Relaxed crystal structures

Na2AuP (Cmcm), relaxed in r2SCAN:
{"group": "Cmcm", "cell": {"a": 8.654, "b": 6.817, "c": 5.844}, "sites": [["Na", "8g", 0.1789, 0.3527, 0.25], ["Au", "4a", 0, 0, 0], ["P", "4c", 0, 0.7201, 0.25]]}

Na2HgGe (Cmcm), relaxed in r2SCAN:
{"group": "Cmcm", "cell": {"a": 9.168, "b": 7.402, "c": 5.974}, "sites": [["Na", "8g", 0.18, 0.355, 0.25], ["Hg", "4a", 0, 0, 0], ["Ge", "4c", 0, 0.7087, 0.25]]}

Na2AgBi (Cmcm), relaxed in r2SCAN:
{"group": "Cmcm", "cell": {"a": 9.418, "b": 8.044, "c": 5.786}, "sites": [["Na", "8g", 0.1796, 0.3449, 0.25], ["Ag", "4a", 0, 0, 0], ["Bi", "4c", 0, 0.7015, 0.25]]}
